Relaxed structures from a DFT study of one Na atom on free-standing pristine monolayer 1H-WSe2

They can include metastable forms and reference structures, such as a clean host or a free molecule. Learned potentials proposed many of the starting structures, and made any amorphous part.

A slab (NaSe54W27, net moment 1 μB), relaxed in r2SCAN+rVV10:
82
Lattice="14.8463 8.5715 0 -14.8463 8.5715 0 0 0 17" pbc="T T F"
Se -1.655 0.957 5.788
Se 1.655 0.957 5.789
Se -6.602 3.812 5.774
Se -3.305 3.813 5.777
Se 0 3.811 5.777
Se 3.304 3.813 5.777
Se 6.601 3.812 5.774
Se -11.545 6.665 5.779
Se -8.25 6.669 5.775
Se -4.951 6.667 5.773
Se -1.651 6.665 5.775
Se 1.65 6.665 5.775
Se 4.95 6.667 5.773
Se 8.249 6.669 5.775
Se 11.544 6.665 5.778
Se -9.892 9.526 5.775
Se -6.596 9.525 5.773
Se -3.3 9.521 5.773
Se -0.001 9.519 5.775
Se 3.299 9.521 5.773
Se 6.596 9.525 5.773
Se 9.891 9.526 5.776
Se -4.947 12.38 5.776
Se -1.649 12.374 5.775
Se 1.649 12.374 5.774
Se 4.946 12.38 5.776
Se -0.001 15.23 5.791
W -0.001 1.917 7.442
W -8.249 4.764 7.438
W -4.955 4.766 7.439
W -1.65 4.763 7.441
W 1.65 4.763 7.441
W 4.954 4.766 7.439
W 8.249 4.764 7.438
W -13.186 7.615 7.442
W -9.896 7.622 7.441
W -6.598 7.62 7.437
W -3.302 7.617 7.437
W -0.001 7.615 7.438
W 3.301 7.617 7.437
W 6.598 7.62 7.437
W 9.895 7.621 7.441
W 13.185 7.615 7.441
W -11.527 10.486 7.443
W -8.243 10.479 7.439
W -4.947 10.475 7.437
W -1.651 10.471 7.439
W 1.65 10.471 7.439
W 4.947 10.475 7.437
W 8.242 10.479 7.439
W 11.528 10.485 7.443
W -3.297 13.329 7.441
W 0 13.308 7.443
W 3.296 13.328 7.441
Se -1.667 0.963 9.092
Se 1.666 0.964 9.091
Se -6.603 3.812 9.102
Se -3.309 3.821 9.103
Se 0 3.82 9.107
Se 3.308 3.821 9.104
Se 6.602 3.812 9.102
Se -11.538 6.661 9.104
Se -8.246 6.668 9.102
Se -4.952 6.669 9.102
Se -1.652 6.669 9.102
Se 1.651 6.669 9.102
Se 4.951 6.669 9.102
Se 8.245 6.668 9.102
Se 11.537 6.661 9.105
Se -9.883 9.525 9.105
Se -6.594 9.524 9.101
Se -3.302 9.52 9.101
Se 0 9.517 9.101
Se 3.301 9.52 9.101
Se 6.594 9.525 9.101
Se 9.882 9.525 9.105
Se -4.95 12.378 9.101
Se -1.654 12.367 9.106
Se 1.654 12.367 9.106
Se 4.949 12.378 9.101
Se -0.001 15.216 9.088
Na 0.001 17.137 11.227

A slab (NaSe54W27, net moment 1 μB), relaxed in r2SCAN+rVV10:
82
Lattice="14.8463 8.5715 0 -14.8463 8.5715 0 0 0 17" pbc="T T F"
Se -1.649 0.959 5.813
Se 1.657 0.958 5.789
Se -6.601 3.812 5.792
Se -3.302 3.812 5.793
Se 0.004 3.812 5.793
Se 3.303 3.812 5.793
Se 6.6 3.812 5.79
Se -11.545 6.671 5.793
Se -8.248 6.669 5.788
Se -4.949 6.668 5.788
Se -1.649 6.667 5.79
Se 1.651 6.668 5.788
Se 4.949 6.669 5.788
Se 8.246 6.671 5.793
Se 11.543 6.666 5.813
Se -9.894 9.527 5.793
Se -6.597 9.525 5.788
Se -3.299 9.522 5.793
Se 0 9.522 5.792
Se 3.299 9.525 5.788
Se 6.596 9.527 5.792
Se 9.891 9.529 5.789
Se -4.947 12.38 5.793
Se -1.649 12.374 5.789
Se 1.649 12.38 5.793
Se 4.948 12.383 5.79
Se 0.005 15.237 5.813
W 0.026 1.914 7.46
W 3.301 1.907 7.458
W -8.251 4.767 7.454
W -4.95 4.768 7.455
W -1.649 4.764 7.456
W 1.652 4.768 7.455
W 4.952 4.767 7.454
W 8.248 4.763 7.457
W -13.177 7.638 7.46
W -9.893 7.62 7.455
W -6.598 7.621 7.453
W -3.3 7.616 7.454
W 0.002 7.616 7.454
W 3.3 7.62 7.452
W 6.594 7.62 7.455
W 9.879 7.639 7.46
W 13.197 7.621 7.465
W -8.243 10.479 7.454
W -4.951 10.474 7.455
W -1.649 10.476 7.458
W 1.653 10.474 7.455
W 4.945 10.479 7.454
W 8.247 10.479 7.458
W 11.522 10.486 7.46
W -3.293 13.309 7.46
W -0.005 13.309 7.46
W 3.3 13.335 7.456
Se -1.649 0.985 9.107
Se 1.664 0.962 9.13
Se -6.603 3.817 9.117
Se -3.305 3.822 9.12
Se 0.006 3.821 9.12
Se 3.304 3.817 9.117
Se 6.598 3.81 9.118
Se -11.535 6.668 9.12
Se -8.245 6.669 9.118
Se -4.95 6.67 9.118
Se -1.649 6.669 9.118
Se 1.652 6.67 9.118
Se 4.947 6.669 9.118
Se 8.236 6.668 9.12
Se 11.521 6.653 9.107
Se -9.889 9.526 9.117
Se -6.598 9.523 9.118
Se -3.302 9.518 9.117
Se 0.004 9.518 9.117
Se 3.3 9.523 9.118
Se 6.591 9.526 9.117
Se 9.884 9.534 9.13
Se -4.954 12.372 9.12
Se -1.649 12.366 9.13
Se 1.656 12.372 9.12
Se 4.95 12.382 9.118
Se 0.027 15.224 9.107
Na 13.196 7.62 11.212

A slab (NaSe54W27, net moment 1 μB), relaxed in r2SCAN+rVV10:
82
Lattice="14.8463 8.5715 0 -14.8463 8.5715 0 0 0 17" pbc="T T F"
Se -6.582 3.8 5.791
Se -3.287 3.802 5.788
Se 0.019 3.803 5.812
Se 3.326 3.802 5.788
Se -8.231 6.656 5.79
Se -4.933 6.657 5.792
Se -1.633 6.656 5.792
Se 1.672 6.655 5.792
Se 4.971 6.657 5.792
Se 8.268 6.656 5.789
Se -13.173 9.509 5.813
Se -9.877 9.515 5.793
Se -6.579 9.513 5.788
Se -3.281 9.512 5.787
Se 0.019 9.511 5.789
Se 3.319 9.512 5.788
Se 6.617 9.513 5.787
Se 9.915 9.515 5.792
Se 13.211 9.509 5.812
Se -8.226 12.371 5.792
Se -4.929 12.369 5.787
Se -1.63 12.366 5.792
Se 1.669 12.366 5.792
Se 4.967 12.369 5.788
Se -3.279 15.224 5.793
Se 0.019 15.218 5.788
Se 3.317 15.224 5.793
W -3.299 1.911 7.459
W 0.019 1.893 7.464
W -4.931 4.751 7.457
W -1.656 4.758 7.459
W 1.694 4.757 7.459
W 4.969 4.751 7.458
W -9.878 7.607 7.457
W -6.583 7.611 7.453
W -3.282 7.612 7.454
W 0.019 7.609 7.456
W 3.32 7.612 7.454
W 6.621 7.611 7.453
W 9.915 7.607 7.455
W -11.509 10.483 7.46
W -8.225 10.464 7.455
W -4.929 10.465 7.452
W -1.632 10.46 7.453
W 1.67 10.46 7.453
W 4.968 10.465 7.452
W 8.263 10.464 7.454
W -6.575 13.323 7.453
W -3.283 13.318 7.454
W 0.019 13.32 7.458
W 3.321 13.318 7.455
W 6.613 13.323 7.454
W -1.624 16.153 7.459
W 1.662 16.153 7.46
Se -3.294 3.806 9.129
Se 0.018 3.829 9.107
Se 3.332 3.806 9.13
Se -8.228 6.654 9.118
Se -4.934 6.661 9.116
Se -1.636 6.665 9.118
Se 1.674 6.665 9.119
Se 4.973 6.662 9.117
Se 8.266 6.655 9.118
Se -13.151 9.497 9.107
Se -9.867 9.512 9.12
Se -6.577 9.513 9.118
Se -3.282 9.514 9.118
Se 0.019 9.513 9.118
Se 3.32 9.514 9.118
Se 6.615 9.513 9.117
Se 9.905 9.512 9.119
Se 13.189 9.497 9.107
Se -8.221 12.37 9.117
Se -4.93 12.367 9.117
Se -1.634 12.362 9.117
Se 1.672 12.362 9.118
Se 4.968 12.367 9.118
Se 8.26 12.37 9.117
Se -3.286 15.216 9.119
Se 0.019 15.21 9.13
Se 3.324 15.216 9.12
Na 0.016 1.894 11.213

A slab (NaSe54W27, net moment 1 μB), relaxed in r2SCAN+rVV10:
82
Lattice="14.8463 8.5715 0 -14.8463 8.5715 0 0 0 17" pbc="T T F"
Se -0.001 4.006 6.703
Se -11.378 6.569 6.702
Se 11.378 6.57 6.707
Se -6.576 3.796 6.834
Se -3.297 3.839 6.837
Se 3.294 3.837 6.837
Se 6.574 3.796 6.835
Se -8.193 6.647 6.835
Se 8.192 6.647 6.835
Se -4.934 6.672 6.824
Se -1.662 6.726 6.834
Se 1.659 6.725 6.835
Se 4.932 6.671 6.824
Se -9.877 9.506 6.836
Se -6.603 9.508 6.824
Se -3.313 9.536 6.824
Se 3.311 9.535 6.824
Se 6.602 9.507 6.824
Se 9.874 9.507 6.837
Se -0.001 9.551 6.834
Se -4.994 12.343 6.835
Se 4.993 12.342 6.834
Se -1.677 12.37 6.836
Se 1.676 12.369 6.836
Se -1.711 0.987 6.868
Se 1.703 0.984 6.87
Se -0.001 15.169 6.868
Na -0.002 -0.001 8.5
W -3.363 1.942 8.501
W 3.361 1.941 8.5
W -0.004 2.359 8.501
W -8.214 4.741 8.5
W 8.213 4.742 8.501
W -4.938 4.78 8.5
W -1.625 4.824 8.5
W 1.623 4.821 8.5
W 4.934 4.779 8.5
W 12.808 7.395 8.501
W -9.86 7.567 8.5
W -6.568 7.616 8.5
W -3.313 7.649 8.5
W 3.311 7.648 8.5
W 6.566 7.615 8.501
W 9.857 7.568 8.501
W -0.001 7.659 8.5
W -8.241 10.456 8.5
W -4.969 10.451 8.5
W -1.672 10.479 8.5
W 1.67 10.478 8.5
W 4.968 10.45 8.5
W 8.238 10.457 8.501
W -3.365 13.325 8.501
W -0.001 13.26 8.5
W 3.364 13.325 8.5
W 2.041 15.961 8.5
Se -1.711 0.987 10.133
Se 1.703 0.984 10.13
Se 0 15.169 10.133
Se -6.576 3.796 10.166
Se -3.297 3.84 10.164
Se 3.293 3.837 10.164
Se 6.574 3.796 10.166
Se -8.193 6.647 10.165
Se 8.192 6.647 10.166
Se -4.934 6.672 10.176
Se -1.662 6.726 10.166
Se 1.659 6.725 10.165
Se 4.932 6.671 10.176
Se -9.877 9.506 10.164
Se -6.603 9.508 10.176
Se -3.312 9.536 10.176
Se 3.311 9.535 10.176
Se 6.601 9.507 10.177
Se 9.874 9.507 10.165
Se -0.001 9.551 10.166
Se -4.994 12.343 10.166
Se 4.993 12.342 10.165
Se -1.676 12.37 10.164
Se 1.676 12.369 10.164
Se -0.001 4.006 10.298
Se -11.378 6.568 10.297
Se 11.378 6.57 10.295
